Relaxed crystal structures

ErCuW2O8 (P2/c), relaxed in r2SCAN:
{"group": "P2/c", "cell": {"a": 4.982, "b": 5.849, "c": 10.83, "beta": 114.13}, "sites": [["Er", "2e", 0, 0.1871, 0.25], ["Cu", "2f", 0.5, 0.7863, 0.25], ["W", "4g", 0.2352, 0.3219, 0.9845], ["O", "4g", 0.152, 0.4136, 0.6141], ["O", "4g", 0.2142, 0.1311, 0.1097], ["O", "4g", 0.2713, 0.1307, 0.8623], ["O", "4g", 0.3472, 0.3873, 0.4054]]}

SrCu2(BO3)2 (I-42m), relaxed in r2SCAN:
{"group": "I-42m", "cell": {"a": 8.998, "c": 6.682}, "sites": [["Sr", "4c", 0, 0.5, 0], ["Cu", "8i", 0.1149, 0.1149, 0.277], ["B", "8i", 0.2958, 0.2958, 0.2417], ["O", "8i", 0.4018, 0.4018, 0.2125], ["O", "16j", 0.328, 0.1462, 0.2553]]}

CaCu2(BO3)2 (I-42m), relaxed in r2SCAN:
{"group": "I-42m", "cell": {"a": 8.916, "c": 6.29}, "sites": [["Ca", "4c", 0, 0.5, 0], ["Cu", "8i", 0.1153, 0.1153, 0.2785], ["B", "8i", 0.2959, 0.2959, 0.2501], ["O", "8i", 0.4021, 0.4021, 0.2175], ["O", "16j", 0.3305, 0.1449, 0.2643]]}

CuScGaO4 (P2/m), relaxed in r2SCAN:
{"group": "P2/m", "cell": {"a": 5.802, "b": 3.32, "c": 8.297, "beta": 103.17}, "sites": [["Sc", "1a", 0, 0, 0], ["Sc", "1e", 0.5, 0.5, 0], ["Cu", "2m", 0.2151, 0, 0.6465], ["Ga", "2n", 0.7107, 0.5, 0.639], ["O", "2m", 0.2916, 0, 0.8839], ["O", "2n", 0.7974, 0.5, 0.8755], ["O", "2m", 0.146, 0, 0.3927], ["O", "2n", 0.6139, 0.5, 0.3824]]}

ZnScGaO4 (P2/m), no spin, relaxed in r2SCAN:
{"group": "P2/m", "cell": {"a": 5.67, "b": 3.25, "c": 8.817, "beta": 103.02}, "sites": [["Sc", "1a", 0, 0, 0], ["Sc", "1e", 0.5, 0.5, 0], ["Zn", "2m", 0.219, 0, 0.6587], ["Ga", "2n", 0.7127, 0.5, 0.6486], ["O", "2m", 0.2918, 0, 0.8889], ["O", "2n", 0.7912, 0.5, 0.8753], ["O", "2m", 0.1362, 0, 0.3759], ["O", "2n", 0.6229, 0.5, 0.391]]}

CuZnSc2GaO6 (P2/m), relaxed in r2SCAN:
{"group": "P2/m", "cell": {"a": 5.63, "b": 3.241, "c": 14.29, "beta": 89.53}, "sites": [["Cu", "1a", 0, 0, 0], ["Cu", "1e", 0.5, 0.5, 0], ["Sc", "2m", 0.3306, 0, 0.2003], ["Sc", "2n", 0.8287, 0.5, 0.1946], ["Zn", "2m", 0.666, 0, 0.4025], ["Ga", "2n", 0.1602, 0.5, 0.4098], ["O", "2m", 0.0046, 0, 0.127], ["O", "2n", 0.4916, 0.5, 0.1277], ["O", "2m", 0.666, 0, 0.2643], ["O", "2n", 0.1565, 0.5, 0.2734], ["O", "2m", 0.3215, 0, 0.422], ["O", "2n", 0.8368, 0.5, 0.4361]]}

CuZnSc2AlO6 (P2/m), relaxed in r2SCAN:
{"group": "P2/m", "cell": {"a": 5.596, "b": 3.221, "c": 14.041, "beta": 89.07}, "sites": [["Cu", "1a", 0, 0, 0], ["Cu", "1e", 0.5, 0.5, 0], ["Sc", "2m", 0.3261, 0, 0.2065], ["Sc", "2n", 0.8258, 0.5, 0.1965], ["Zn", "2m", 0.6616, 0, 0.407], ["Al", "2n", 0.1575, 0.5, 0.4145], ["O", "2m", 0.0056, 0, 0.129], ["O", "2n", 0.4874, 0.5, 0.1303], ["O", "2m", 0.6638, 0, 0.2681], ["O", "2n", 0.1491, 0.5, 0.2811], ["O", "2m", 0.3083, 0, 0.4213], ["O", "2n", 0.8404, 0.5, 0.4407]]}

CuZnSc2GaO6 (P21/m), relaxed in r2SCAN:
{"group": "P2_1/m", "cell": {"a": 5.632, "b": 3.229, "c": 14.397, "beta": 89.91}, "sites": [["Cu", "2e", 0.2471, 0.25, -0.0011], ["Sc", "2e", 0.0865, 0.75, 0.1947], ["Sc", "2e", 0.5792, 0.25, 0.1978], ["Zn", "2e", 0.4172, 0.75, 0.4086], ["Ga", "2e", 0.9134, 0.25, 0.4008], ["O", "2e", 0.7515, 0.75, 0.1275], ["O", "2e", 0.249, 0.25, 0.1254], ["O", "2e", 0.4133, 0.75, 0.2657], ["O", "2e", 0.9183, 0.25, 0.269], ["O", "2e", 0.0664, 0.75, 0.426], ["O", "2e", 0.5998, 0.25, 0.4299]]}

CuZnSc2GaO6 (R3m), relaxed in r2SCAN:
{"group": "R3m", "cell": {"a": 3.255, "c": 42.467}, "sites": [["Sc", "3a", 0, 0, 0], ["Sc", "3a", 0, 0, 0.1396], ["Ga", "3a", 0, 0, 0.7365], ["Zn", "3a", 0, 0, 0.5432], ["Cu", "3a", 0, 0, 0.2669], ["O", "3a", 0, 0, 0.6903], ["O", "3a", 0, 0, 0.0698], ["O", "3a", 0, 0, 0.7827], ["O", "3a", 0, 0, 0.497], ["O", "3a", 0, 0, 0.2236], ["O", "3a", 0, 0, 0.3097]]}

CuZnSc2GaO6 (C2/m), relaxed in r2SCAN:
{"group": "I2/m", "cell": {"a": 5.627, "b": 3.241, "c": 28.576, "beta": 89.58}, "sites": [["Cu", "4i", 0.0204, 0, 0.2494], ["Sc", "4i", 0.3289, 0, 0.3509], ["Sc", "4i", 0.3278, 0, 0.8466], ["Zn", "4i", 0.6663, 0, 0.4509], ["Ga", "4i", 0.6595, 0, 0.9551], ["O", "4i", 0.0052, 0, 0.313], ["O", "4i", 0.9883, 0, 0.8143], ["O", "4i", 0.667, 0, 0.3819], ["O", "4i", 0.6533, 0, 0.8868], ["O", "4i", 0.3217, 0, 0.4605], ["O", "4i", 0.3357, 0, 0.9684]]}
